Relaxed structures from a DFT study of HfCl4 adsorbed on fluorinated wurtzite ZnO(10-10), with 11.9 F per nm²

They can include metastable forms and reference structures, such as a clean host or a free molecule. Learned potentials proposed many of the starting structures, and made any amorphous part.

A slab (Cl4F32HfO48Zn64), relaxed in r2SCAN+rVV10 with the first 72 atoms held:
149
Lattice="12.9027 0 0 0 10.3924 0 0 0 34" pbc="T T F"
F 0.228 5.084 5
F 6.679 5.086 5.002
F 0.231 10.291 5
F 6.679 10.28 5.001
F 3.348 4.795 5.56
F 9.8 4.792 5.567
F 3.35 9.99 5.565
F 9.803 9.985 5.575
Zn 5.143 0.086 6.165
Zn 11.598 0.092 6.163
Zn 5.142 5.278 6.165
Zn 11.596 5.282 6.166
Zn 1.609 5.006 6.352
Zn 8.059 5.004 6.354
Zn 1.609 10.204 6.354
Zn 8.057 10.197 6.355
O 4.894 1.881 6.752
O 11.345 1.885 6.753
O 4.891 7.072 6.755
O 11.343 7.074 6.755
F 1.657 1.815 6.924
F 8.106 1.809 6.923
F 1.655 7.01 6.924
F 8.105 7.008 6.924
Zn 6.365 2.623 7.646
Zn 12.816 2.628 7.646
O 0.067 4.546 7.565
O 6.515 4.541 7.564
Zn 6.362 7.818 7.645
Zn 12.815 7.821 7.645
O 0.065 9.74 7.562
O 6.511 9.736 7.564
Zn 3.394 2.386 7.68
Zn 9.843 2.387 7.68
Zn 3.392 7.582 7.68
Zn 9.842 7.583 7.68
F 2.96 4.326 7.984
F 9.396 4.321 7.989
F 2.952 9.521 7.987
F 9.393 9.515 7.994
Zn 0.012 5.168 9.414
Zn 6.463 5.165 9.413
Zn 0.011 10.362 9.412
Zn 6.462 10.361 9.413
O 0.015 1.943 9.505
O 6.466 1.941 9.506
O 0.015 7.141 9.506
O 6.466 7.138 9.506
O 3.229 1.921 9.574
O 9.68 1.92 9.573
O 3.228 7.118 9.574
O 9.68 7.115 9.574
Zn 3.212 5.186 9.766
Zn 9.664 5.185 9.766
Zn 3.213 10.382 9.767
Zn 9.664 10.382 9.767
Zn 1.595 2.583 10.441
Zn 4.875 2.57 10.447
Zn 8.046 2.583 10.441
Zn 11.327 2.569 10.447
Zn 1.595 7.781 10.441
Zn 4.876 7.765 10.447
Zn 8.047 7.78 10.441
Zn 11.326 7.766 10.447
O 1.552 4.545 10.519
O 4.884 4.542 10.481
O 8.002 4.544 10.52
O 11.336 4.541 10.481
O 1.551 9.742 10.519
O 4.884 9.737 10.481
O 8.002 9.741 10.52
O 11.336 9.738 10.481
Zn 8.045 0.032 12.348
O 1.565 1.895 12.323
O 4.957 1.942 12.322
O 8.025 1.997 12.319
O 11.328 1.959 12.311
Zn 4.879 5.217 12.329
Zn 11.331 5.189 12.341
O 1.56 7.165 12.341
O 7.979 7.162 12.311
O 11.334 7.155 12.346
Zn 11.391 10.389 12.32
Zn 1.553 5.2 12.379
Zn 7.975 5.204 12.381
O 4.85 7.181 12.375
Zn 1.599 10.305 12.414
Zn 4.899 10.353 12.355
Zn 3.24 2.505 12.995
Zn 9.659 7.827 13.011
Zn 9.697 2.645 13.055
O 3.242 4.457 13.111
O 9.642 4.579 13.213
Zn 3.178 7.799 13.199
O 9.707 9.763 13.151
O 12.884 4.493 13.265
O 6.491 9.7 13.265
O 12.887 9.733 13.312
O 3.3 9.762 13.312
Zn 0.002 2.526 13.404
Zn 6.483 2.681 13.356
O 6.401 4.657 13.443
Zn 6.452 7.738 13.44
Zn 0.01 7.76 13.496
F 9.301 6.999 14.803
F 9.581 1.818 14.862
F 3.45 2.033 14.928
F 3.022 6.651 14.884
Zn 6.557 0.041 15.025
Zn 3.359 4.696 15.003
Zn 10.064 10.245 14.994
Zn 9.762 5.085 15.105
Zn 12.697 5.052 15.146
F 1.629 8.89 15.1
O 12.775 1.899 15.224
O 6.673 1.995 15.173
Zn 6.241 5.355 15.321
O 12.847 6.941 15.277
Zn 3.263 10.032 15.317
Zn 0.1 10.346 15.253
O 6.452 7.286 15.386
F 1.582 4.11 15.602
F 8.282 9.688 15.644
F 8.013 4.542 15.945
O 11.181 4.41 16.037
O 11.426 9.664 16.055
O 4.981 10.289 16.105
O 4.811 4.334 16.166
Zn 4.981 1.928 16.279
Zn 8.049 2.533 16.394
Zn 1.626 7.372 16.44
Zn 8.14 7.783 16.436
F 1.881 0.493 16.475
Zn 1.357 2.35 16.571
Zn 11.391 2.592 16.558
Zn 11.621 7.855 16.619
Zn 5.318 8.37 16.794
F 3.408 8.258 16.889
F 9.827 7.352 17.232
F 9.624 2.22 17.355
F 3.255 2.689 17.495
F 0.299 7.926 17.739
F 6.986 8.738 17.673
F 12.869 2.611 17.845
Cl 2.242 5.603 18.046
Cl 6.298 2.568 18.188
Hf 4.308 4.353 18.186
Cl 5.736 6.272 18.428
Cl 4.102 3.77 20.437

A slab (Cl4F32HfO48Zn64), relaxed in r2SCAN+rVV10 with the first 72 atoms held:
149
Lattice="12.9027 0 0 0 10.3924 0 0 0 34" pbc="T T F"
F 0.228 5.084 5
F 6.679 5.086 5.002
F 0.231 10.291 5
F 6.679 10.28 5.001
F 3.348 4.795 5.56
F 9.8 4.792 5.567
F 3.35 9.99 5.565
F 9.803 9.985 5.575
Zn 5.143 0.086 6.165
Zn 11.598 0.092 6.163
Zn 5.142 5.278 6.165
Zn 11.596 5.282 6.166
Zn 1.609 5.006 6.352
Zn 8.059 5.004 6.354
Zn 1.609 10.204 6.354
Zn 8.057 10.197 6.355
O 4.894 1.881 6.752
O 11.345 1.885 6.753
O 4.891 7.072 6.755
O 11.343 7.074 6.755
F 1.657 1.815 6.924
F 8.106 1.809 6.923
F 1.655 7.01 6.924
F 8.105 7.008 6.924
Zn 6.365 2.623 7.646
Zn 12.816 2.628 7.646
O 0.067 4.546 7.565
O 6.515 4.541 7.564
Zn 6.362 7.818 7.645
Zn 12.815 7.821 7.645
O 0.065 9.74 7.562
O 6.511 9.736 7.564
Zn 3.394 2.386 7.68
Zn 9.843 2.387 7.68
Zn 3.392 7.582 7.68
Zn 9.842 7.583 7.68
F 2.96 4.326 7.984
F 9.396 4.321 7.989
F 2.952 9.521 7.987
F 9.393 9.515 7.994
Zn 0.012 5.168 9.414
Zn 6.463 5.165 9.413
Zn 0.011 10.362 9.412
Zn 6.462 10.361 9.413
O 0.015 1.943 9.505
O 6.466 1.941 9.506
O 0.015 7.141 9.506
O 6.466 7.138 9.506
O 3.229 1.921 9.574
O 9.68 1.92 9.573
O 3.228 7.118 9.574
O 9.68 7.115 9.574
Zn 3.212 5.186 9.766
Zn 9.664 5.185 9.766
Zn 3.213 10.382 9.767
Zn 9.664 10.382 9.767
Zn 1.595 2.583 10.441
Zn 4.875 2.57 10.447
Zn 8.046 2.583 10.441
Zn 11.327 2.569 10.447
Zn 1.595 7.781 10.441
Zn 4.876 7.765 10.447
Zn 8.047 7.78 10.441
Zn 11.326 7.766 10.447
O 1.552 4.545 10.519
O 4.884 4.542 10.481
O 8.002 4.544 10.52
O 11.336 4.541 10.481
O 1.551 9.742 10.519
O 4.884 9.737 10.481
O 8.002 9.741 10.52
O 11.336 9.738 10.481
Zn 11.302 0.019 12.338
O 1.527 1.961 12.307
O 4.88 1.96 12.349
O 8.012 1.967 12.341
Zn 1.615 5.229 12.343
Zn 4.912 5.191 12.323
Zn 11.36 5.168 12.348
O 8.013 7.098 12.315
O 1.586 7.192 12.326
O 4.869 7.154 12.309
O 11.406 7.152 12.333
Zn 4.906 10.385 12.341
Zn 1.545 0.003 12.376
Zn 8.023 0.004 12.389
O 11.28 1.984 12.374
Zn 8.04 5.117 12.403
Zn 3.202 2.612 13.032
Zn 9.683 7.723 12.988
Zn 3.25 7.834 13.091
Zn 9.616 2.612 13.218
O 0.053 4.499 13.237
O 3.249 4.549 13.184
O 9.688 9.664 13.185
O 3.217 9.772 13.203
O 6.422 4.552 13.303
O 9.75 4.583 13.269
O 6.454 9.688 13.284
Zn 12.894 2.539 13.415
Zn 6.45 7.721 13.389
Zn 0.044 7.884 13.353
O 12.857 9.852 13.401
Zn 6.464 2.571 13.495
F 2.779 1.791 14.818
F 9.51 1.438 14.933
F 3.171 6.969 14.889
F 9.769 7.264 14.928
F 8.107 3.621 14.978
Zn 3.587 4.978 15.047
Zn 0.149 5.241 14.986
Zn 9.812 9.866 15.109
Zn 3.347 10.305 15.088
Zn 6.505 5.176 15.216
O 6.306 7.142 15.22
O 0.236 7.179 15.176
Zn 6.261 10.227 15.166
Zn 12.721 0.154 15.263
O 6.397 1.73 15.262
Zn 9.664 4.884 15.258
O 12.841 2.095 15.361
F 1.805 4.442 15.711
F 8.04 9.403 15.839
F 1.589 9.671 15.795
O 11.415 5.142 15.978
O 4.995 4.425 16.071
O 11.361 9.43 16.126
O 4.731 9.628 16.069
Zn 11.416 7.166 16.195
Zn 8.118 2.174 16.386
F 8.192 5.611 16.38
Zn 1.571 7.74 16.411
Zn 1.606 2.516 16.538
Zn 5.201 2.614 16.638
Zn 11.706 3.258 16.622
Zn 7.76 7.527 16.602
Zn 4.887 7.795 16.555
F 9.812 3.204 16.845
F 3.368 2.188 17.232
F 3.12 7.442 17.389
F 6.81 2.497 17.75
F 0.361 3.509 17.683
F 12.825 8.004 17.78
F 6.333 7.697 17.862
Cl 9.826 7.485 17.958
Cl 9.534 0.597 18.139
Cl 0.39 0.672 18.248
Hf 11.468 9.521 18.23
Cl 11.427 9.088 20.52

A slab (Cl4F32HfO48Zn64), relaxed in r2SCAN+rVV10 with the first 72 atoms held:
149
Lattice="12.9027 0 0 0 10.3924 0 0 0 34" pbc="T T F"
F 0.228 5.084 5
F 6.679 5.086 5.002
F 0.231 10.291 5
F 6.679 10.28 5.001
F 3.348 4.795 5.56
F 9.8 4.792 5.567
F 3.35 9.99 5.565
F 9.803 9.985 5.575
Zn 5.143 0.086 6.165
Zn 11.598 0.092 6.163
Zn 5.142 5.278 6.165
Zn 11.596 5.282 6.166
Zn 1.609 5.006 6.352
Zn 8.059 5.004 6.354
Zn 1.609 10.204 6.354
Zn 8.057 10.197 6.355
O 4.894 1.881 6.752
O 11.345 1.885 6.753
O 4.891 7.072 6.755
O 11.343 7.074 6.755
F 1.657 1.815 6.924
F 8.106 1.809 6.923
F 1.655 7.01 6.924
F 8.105 7.008 6.924
Zn 6.365 2.623 7.646
Zn 12.816 2.628 7.646
O 0.067 4.546 7.565
O 6.515 4.541 7.564
Zn 6.362 7.818 7.645
Zn 12.815 7.821 7.645
O 0.065 9.74 7.562
O 6.511 9.736 7.564
Zn 3.394 2.386 7.68
Zn 9.843 2.387 7.68
Zn 3.392 7.582 7.68
Zn 9.842 7.583 7.68
F 2.96 4.326 7.984
F 9.396 4.321 7.989
F 2.952 9.521 7.987
F 9.393 9.515 7.994
Zn 0.012 5.168 9.414
Zn 6.463 5.165 9.413
Zn 0.011 10.362 9.412
Zn 6.462 10.361 9.413
O 0.015 1.943 9.505
O 6.466 1.941 9.506
O 0.015 7.141 9.506
O 6.466 7.138 9.506
O 3.229 1.921 9.574
O 9.68 1.92 9.573
O 3.228 7.118 9.574
O 9.68 7.115 9.574
Zn 3.212 5.186 9.766
Zn 9.664 5.185 9.766
Zn 3.213 10.382 9.767
Zn 9.664 10.382 9.767
Zn 1.595 2.583 10.441
Zn 4.875 2.57 10.447
Zn 8.046 2.583 10.441
Zn 11.327 2.569 10.447
Zn 1.595 7.781 10.441
Zn 4.876 7.765 10.447
Zn 8.047 7.78 10.441
Zn 11.326 7.766 10.447
O 1.552 4.545 10.519
O 4.884 4.542 10.481
O 8.002 4.544 10.52
O 11.336 4.541 10.481
O 1.551 9.742 10.519
O 4.884 9.737 10.481
O 8.002 9.741 10.52
O 11.336 9.738 10.481
Zn 4.93 0 12.334
Zn 11.305 0.01 12.333
O 1.512 1.947 12.309
O 4.865 1.965 12.34
O 8.009 1.977 12.343
Zn 4.862 5.2 12.318
O 8.031 7.108 12.321
O 11.391 7.144 12.328
O 1.574 7.181 12.323
O 4.864 7.163 12.31
Zn 8.046 0.011 12.395
O 11.276 1.975 12.374
Zn 8.041 5.125 12.404
Zn 1.599 5.217 12.356
Zn 11.358 5.165 12.351
Zn 1.552 10.38 12.375
Zn 9.691 7.733 13.02
Zn 3.184 2.583 13.051
Zn 3.234 7.845 13.068
Zn 9.621 2.61 13.209
O 0.04 4.482 13.25
O 3.227 4.521 13.204
O 9.701 9.679 13.222
O 3.244 9.778 13.18
O 6.393 4.599 13.272
O 9.753 4.583 13.29
O 6.475 9.7 13.288
Zn 12.884 2.525 13.43
Zn 6.437 2.619 13.449
Zn 6.451 7.732 13.367
Zn 0.028 7.832 13.384
O 12.856 9.808 13.365
F 2.764 1.748 14.838
F 3.141 6.927 14.84
F 8.015 3.704 14.92
F 9.48 1.458 14.959
F 9.847 7.365 14.982
Zn 3.568 4.934 15.071
Zn 0.097 5.102 15.05
Zn 9.915 9.877 15.141
Zn 3.391 10.278 15.075
Zn 12.814 0.156 15.194
O 6.333 1.759 15.205
Zn 6.51 5.25 15.191
O 0.182 7.066 15.178
O 6.367 7.211 15.221
Zn 6.295 10.241 15.165
Zn 9.678 4.834 15.282
O 12.826 2.083 15.379
F 1.631 9.491 15.567
F 1.799 4.416 15.79
F 8.12 9.543 15.93
O 5.028 4.47 16.069
O 11.404 5.019 16.092
O 4.771 9.651 16.09
O 11.475 9.538 16.184
Zn 8.002 2.235 16.269
Zn 11.435 7.028 16.304
Zn 1.646 7.602 16.299
F 8.255 5.694 16.363
Zn 1.567 2.461 16.604
Zn 5.183 2.647 16.626
Zn 7.854 7.604 16.573
Zn 4.964 7.825 16.593
Zn 11.57 3.069 16.794
F 9.608 3.282 16.791
F 3.38 2.286 17.243
F 3.194 7.378 17.328
F 6.784 2.376 17.734
F 0.11 7.885 17.737
F 0.287 3.347 17.771
F 6.443 7.756 17.86
Cl 9.934 7.713 17.979
Cl 1.101 0.371 18.144
Hf 11.911 9.57 18.201
Cl 10.639 1.238 18.337
Cl 11.737 9.068 20.474

A slab (Cl4F32HfO48Zn64), relaxed in r2SCAN+rVV10 with the first 72 atoms held:
149
Lattice="12.9027 0 0 0 10.3924 0 0 0 34" pbc="T T F"
F 0.228 5.084 5
F 6.679 5.086 5.002
F 0.231 10.291 5
F 6.679 10.28 5.001
F 3.348 4.795 5.56
F 9.8 4.792 5.567
F 3.35 9.99 5.565
F 9.803 9.985 5.575
Zn 5.143 0.086 6.165
Zn 11.598 0.092 6.163
Zn 5.142 5.278 6.165
Zn 11.596 5.282 6.166
Zn 1.609 5.006 6.352
Zn 8.059 5.004 6.354
Zn 1.609 10.204 6.354
Zn 8.057 10.197 6.355
O 4.894 1.881 6.752
O 11.345 1.885 6.753
O 4.891 7.072 6.755
O 11.343 7.074 6.755
F 1.657 1.815 6.924
F 8.106 1.809 6.923
F 1.655 7.01 6.924
F 8.105 7.008 6.924
Zn 6.365 2.623 7.646
Zn 12.816 2.628 7.646
O 0.067 4.546 7.565
O 6.515 4.541 7.564
Zn 6.362 7.818 7.645
Zn 12.815 7.821 7.645
O 0.065 9.74 7.562
O 6.511 9.736 7.564
Zn 3.394 2.386 7.68
Zn 9.843 2.387 7.68
Zn 3.392 7.582 7.68
Zn 9.842 7.583 7.68
F 2.96 4.326 7.984
F 9.396 4.321 7.989
F 2.952 9.521 7.987
F 9.393 9.515 7.994
Zn 0.012 5.168 9.414
Zn 6.463 5.165 9.413
Zn 0.011 10.362 9.412
Zn 6.462 10.361 9.413
O 0.015 1.943 9.505
O 6.466 1.941 9.506
O 0.015 7.141 9.506
O 6.466 7.138 9.506
O 3.229 1.921 9.574
O 9.68 1.92 9.573
O 3.228 7.118 9.574
O 9.68 7.115 9.574
Zn 3.212 5.186 9.766
Zn 9.664 5.185 9.766
Zn 3.213 10.382 9.767
Zn 9.664 10.382 9.767
Zn 1.595 2.583 10.441
Zn 4.875 2.57 10.447
Zn 8.046 2.583 10.441
Zn 11.327 2.569 10.447
Zn 1.595 7.781 10.441
Zn 4.876 7.765 10.447
Zn 8.047 7.78 10.441
Zn 11.326 7.766 10.447
O 1.552 4.545 10.519
O 4.884 4.542 10.481
O 8.002 4.544 10.52
O 11.336 4.541 10.481
O 1.551 9.742 10.519
O 4.884 9.737 10.481
O 8.002 9.741 10.52
O 11.336 9.738 10.481
Zn 4.857 0.012 12.328
Zn 11.338 0.018 12.32
O 1.562 1.958 12.316
O 7.99 1.964 12.311
Zn 8.034 5.236 12.341
Zn 11.39 5.177 12.335
O 1.562 7.131 12.34
O 4.921 7.131 12.325
O 11.332 7.143 12.314
O 8.015 7.197 12.333
O 4.889 1.981 12.353
O 11.335 1.988 12.359
Zn 1.595 5.16 12.398
Zn 4.858 5.158 12.364
Zn 1.589 10.38 12.386
Zn 8.008 10.391 12.374
Zn 3.234 7.777 13.042
Zn 3.211 2.547 13.137
Zn 9.65 2.637 13.05
Zn 9.695 7.821 13.085
O 9.695 4.576 13.16
O 3.252 9.707 13.21
O 9.688 9.764 13.181
O 0.026 4.511 13.336
O 3.235 4.499 13.331
O 6.469 4.537 13.262
O 6.408 9.806 13.337
O 12.884 9.765 13.274
Zn 6.476 2.575 13.44
Zn 6.46 7.837 13.393
Zn 12.892 7.799 13.399
Zn 0.029 2.539 13.461
F 3 1.549 14.838
F 9.293 1.807 14.823
F 9.534 6.997 14.892
F 3.466 7.087 14.88
Zn 9.898 5.022 15.046
Zn 6.574 5.221 15.049
Zn 6.301 0.204 15.126
Zn 12.703 5.256 15.143
Zn 9.85 10.319 15.059
Zn 3.333 4.902 15.238
O 6.602 7.174 15.245
O 12.632 7.182 15.208
Zn 3.278 10.008 15.173
Zn 12.81 10.353 15.161
O 0.12 1.884 15.304
O 6.425 2.109 15.36
F 1.548 9.126 15.423
F 8.06 9.625 15.548
F 8.202 4.382 15.729
O 11.307 4.427 16.045
F 1.603 5.385 15.986
O 5.014 5.061 16.129
O 4.903 9.635 16.082
O 11.273 9.793 16.08
Zn 4.955 7.108 16.376
Zn 1.277 7.404 16.538
Zn 7.926 7.839 16.45
Zn 1.629 2.098 16.639
Zn 8.045 2.414 16.646
F 3.149 3.318 16.6
Zn 11.321 7.949 16.575
Zn 11.624 2.664 16.659
Zn 5.238 3.203 16.765
F 9.857 2.161 17.259
F 9.531 7.646 17.368
Cl 2.403 0.227 17.718
F 0.247 2.72 17.833
F 6.873 3.454 17.771
Cl 3.211 7.395 17.836
F 12.77 7.633 17.824
F 6.226 8.18 17.772
F 4.896 1.582 17.882
Hf 5.151 10.016 18.056
Cl 7.486 0.37 18.158
Cl 4.599 9.527 20.265

A slab (Cl4F32HfO48Zn64), relaxed in r2SCAN+rVV10 with the first 72 atoms held:
149
Lattice="12.9027 0 0 0 10.3924 0 0 0 34" pbc="T T F"
F 0.228 5.084 5
F 6.679 5.086 5.002
F 0.231 10.291 5
F 6.679 10.28 5.001
F 3.348 4.795 5.56
F 9.8 4.792 5.567
F 3.35 9.99 5.565
F 9.803 9.985 5.575
Zn 5.143 0.086 6.165
Zn 11.598 0.092 6.163
Zn 5.142 5.278 6.165
Zn 11.596 5.282 6.166
Zn 1.609 5.006 6.352
Zn 8.059 5.004 6.354
Zn 1.609 10.204 6.354
Zn 8.057 10.197 6.355
O 4.894 1.881 6.752
O 11.345 1.885 6.753
O 4.891 7.072 6.755
O 11.343 7.074 6.755
F 1.657 1.815 6.924
F 8.106 1.809 6.923
F 1.655 7.01 6.924
F 8.105 7.008 6.924
Zn 6.365 2.623 7.646
Zn 12.816 2.628 7.646
O 0.067 4.546 7.565
O 6.515 4.541 7.564
Zn 6.362 7.818 7.645
Zn 12.815 7.821 7.645
O 0.065 9.74 7.562
O 6.511 9.736 7.564
Zn 3.394 2.386 7.68
Zn 9.843 2.387 7.68
Zn 3.392 7.582 7.68
Zn 9.842 7.583 7.68
F 2.96 4.326 7.984
F 9.396 4.321 7.989
F 2.952 9.521 7.987
F 9.393 9.515 7.994
Zn 0.012 5.168 9.414
Zn 6.463 5.165 9.413
Zn 0.011 10.362 9.412
Zn 6.462 10.361 9.413
O 0.015 1.943 9.505
O 6.466 1.941 9.506
O 0.015 7.141 9.506
O 6.466 7.138 9.506
O 3.229 1.921 9.574
O 9.68 1.92 9.573
O 3.228 7.118 9.574
O 9.68 7.115 9.574
Zn 3.212 5.186 9.766
Zn 9.664 5.185 9.766
Zn 3.213 10.382 9.767
Zn 9.664 10.382 9.767
Zn 1.595 2.583 10.441
Zn 4.875 2.57 10.447
Zn 8.046 2.583 10.441
Zn 11.327 2.569 10.447
Zn 1.595 7.781 10.441
Zn 4.876 7.765 10.447
Zn 8.047 7.78 10.441
Zn 11.326 7.766 10.447
O 1.552 4.545 10.519
O 4.884 4.542 10.481
O 8.002 4.544 10.52
O 11.336 4.541 10.481
O 1.551 9.742 10.519
O 4.884 9.737 10.481
O 8.002 9.741 10.52
O 11.336 9.738 10.481
Zn 4.878 0.025 12.323
O 1.562 1.971 12.342
O 7.973 1.968 12.31
O 11.331 1.957 12.347
Zn 8.042 5.232 12.346
Zn 11.382 5.192 12.325
O 1.564 7.088 12.321
O 4.96 7.137 12.324
O 8.03 7.194 12.318
O 11.327 7.155 12.313
Zn 11.329 10.381 12.344
Zn 1.548 0.006 12.375
Zn 7.982 0.01 12.378
O 4.851 1.989 12.379
Zn 1.597 5.105 12.418
Zn 4.898 5.154 12.357
Zn 9.655 2.631 13.005
Zn 3.24 7.691 12.995
Zn 9.699 7.841 13.065
O 3.239 9.646 13.087
Zn 3.178 2.609 13.202
O 9.695 4.564 13.162
O 9.643 9.776 13.221
O 6.493 4.505 13.269
O 12.881 4.536 13.311
O 3.302 4.569 13.322
O 12.884 9.686 13.263
Zn 6.452 2.544 13.448
Zn 0.004 7.718 13.409
Zn 6.489 7.882 13.352
O 6.405 9.857 13.429
Zn 0.01 2.566 13.493
F 9.255 1.801 14.791
F 3.024 1.45 14.88
F 9.583 7.002 14.866
F 3.428 7.205 14.933
Zn 10.03 5.033 15.011
Zn 6.552 5.246 15.024
Zn 3.347 9.887 14.975
F 1.623 3.718 15.107
Zn 12.703 10.248 15.145
Zn 9.764 10.295 15.114
O 12.79 7.09 15.23
O 6.699 7.192 15.166
Zn 6.227 0.166 15.297
O 12.861 1.744 15.273
Zn 3.269 4.856 15.336
Zn 0.093 5.149 15.259
O 6.444 2.098 15.406
F 1.583 9.296 15.585
F 8.252 4.454 15.701
O 11.184 9.593 16.021
F 8.006 9.77 15.954
O 11.412 4.465 16.052
O 4.994 5.116 16.124
O 4.824 9.451 16.08
Zn 4.994 7.186 16.257
Zn 1.63 2.186 16.438
Zn 8.053 7.755 16.4
Zn 8.15 2.531 16.463
F 1.897 5.698 16.516
Zn 11.64 2.658 16.612
Zn 1.374 7.551 16.59
Zn 11.399 7.778 16.552
Zn 5.315 3.178 16.818
F 3.407 3.076 16.866
F 9.879 2.056 17.188
F 9.628 7.424 17.355
F 3.251 7.973 17.54
F 0.311 2.781 17.729
F 12.869 7.81 17.848
F 5.257 0.969 17.855
Cl 2.167 0.407 18.028
Hf 4.318 9.679 18.107
Cl 6.312 7.863 18.176
Cl 7.02 3.37 18.283
Cl 4.438 9.453 20.428

A slab (F32O48Zn64), relaxed in r2SCAN+rVV10 with the first 72 atoms held:
144
Lattice="12.9027 0 0 0 10.3924 0 0 0 30" pbc="T T F"
F 0.228 5.084 5
F 6.679 5.086 5.002
F 0.231 10.291 5
F 6.679 10.28 5.001
F 3.348 4.795 5.56
F 9.8 4.792 5.567
F 3.35 9.99 5.565
F 9.803 9.985 5.575
Zn 5.143 0.086 6.165
Zn 11.598 0.092 6.163
Zn 5.142 5.278 6.165
Zn 11.596 5.282 6.166
Zn 1.609 5.006 6.352
Zn 8.059 5.004 6.354
Zn 1.609 10.204 6.354
Zn 8.057 10.197 6.355
O 4.894 1.881 6.752
O 11.345 1.885 6.753
O 4.891 7.072 6.755
O 11.343 7.074 6.755
F 1.657 1.815 6.924
F 8.106 1.809 6.923
F 1.655 7.01 6.924
F 8.105 7.008 6.924
Zn 6.365 2.623 7.646
Zn 12.816 2.628 7.646
O 0.067 4.546 7.565
O 6.515 4.541 7.564
Zn 6.362 7.818 7.645
Zn 12.815 7.821 7.645
O 0.065 9.74 7.562
O 6.511 9.736 7.564
Zn 3.394 2.386 7.68
Zn 9.843 2.387 7.68
Zn 3.392 7.582 7.68
Zn 9.842 7.583 7.68
F 2.96 4.326 7.984
F 9.396 4.321 7.989
F 2.952 9.521 7.987
F 9.393 9.515 7.994
Zn 0.012 5.168 9.414
Zn 6.463 5.165 9.413
Zn 0.011 10.362 9.412
Zn 6.462 10.361 9.413
O 0.015 1.943 9.505
O 6.466 1.941 9.506
O 0.015 7.141 9.506
O 6.466 7.138 9.506
O 3.229 1.921 9.574
O 9.68 1.92 9.573
O 3.228 7.118 9.574
O 9.68 7.115 9.574
Zn 3.212 5.186 9.766
Zn 9.664 5.185 9.766
Zn 3.213 10.382 9.767
Zn 9.664 10.382 9.767
Zn 1.595 2.583 10.441
Zn 4.875 2.57 10.447
Zn 8.046 2.583 10.441
Zn 11.327 2.569 10.447
Zn 1.595 7.781 10.441
Zn 4.876 7.765 10.447
Zn 8.047 7.78 10.441
Zn 11.326 7.766 10.447
O 1.552 4.545 10.519
O 4.884 4.542 10.481
O 8.002 4.544 10.52
O 11.336 4.541 10.481
O 1.551 9.742 10.519
O 4.884 9.737 10.481
O 8.002 9.741 10.52
O 11.336 9.738 10.481
O 1.553 1.922 12.317
O 11.335 1.941 12.314
O 4.94 1.95 12.322
O 8.009 1.974 12.339
Zn 4.87 5.194 12.348
Zn 11.373 5.194 12.34
O 1.552 7.175 12.334
O 4.863 7.165 12.347
O 7.983 7.155 12.304
O 11.357 7.159 12.346
Zn 4.901 10.367 12.349
Zn 11.36 10.362 12.347
Zn 8.033 0.004 12.372
Zn 1.567 5.213 12.382
Zn 7.997 5.195 12.367
Zn 1.562 10.336 12.396
Zn 3.225 2.554 12.989
Zn 9.696 2.639 13.006
Zn 9.667 7.778 13.012
Zn 3.192 7.851 13.132
O 3.223 4.484 13.176
O 9.677 4.566 13.197
O 9.681 9.714 13.198
O 3.266 9.796 13.229
O 0.006 4.501 13.298
O 6.442 4.545 13.34
O 6.475 9.755 13.333
Zn 0.004 2.53 13.414
Zn 6.457 2.585 13.408
Zn 6.442 7.777 13.397
O 12.879 9.766 13.357
Zn 0.031 7.787 13.504
F 9.527 1.71 14.791
F 3.478 1.844 14.834
F 3.14 6.784 14.805
F 9.346 6.976 14.819
Zn 3.367 4.86 15.089
Zn 9.813 5.068 15.081
F 1.693 8.85 15.118
Zn 9.957 10.085 15.072
Zn 12.733 5.038 15.181
Zn 6.328 5.286 15.173
Zn 3.223 10.159 15.223
Zn 6.323 10.331 15.186
Zn 0.075 0.025 15.283
O 12.856 1.999 15.268
O 12.838 6.947 15.27
O 6.496 7.19 15.267
O 6.51 1.912 15.371
F 8.076 4.381 15.85
F 1.632 4.364 15.904
F 8.15 9.678 15.864
O 4.906 4.44 16.033
O 11.199 4.437 16.089
O 4.819 9.702 16.082
O 11.423 9.654 16.072
Zn 8.17 2.38 16.159
Zn 4.837 2.565 16.238
F 1.763 0.433 16.447
Zn 1.575 7.367 16.417
Zn 8.028 7.678 16.474
Zn 11.465 2.629 16.609
Zn 11.603 7.835 16.635
Zn 5.064 7.893 16.642
Zn 1.47 2.378 16.678
F 9.769 7.443 17.241
F 9.634 2.176 17.29
F 3.314 7.305 17.252
F 3.297 2.456 17.362
F 0.254 7.662 17.793
F 6.631 7.786 17.806
F 0.001 2.57 17.903
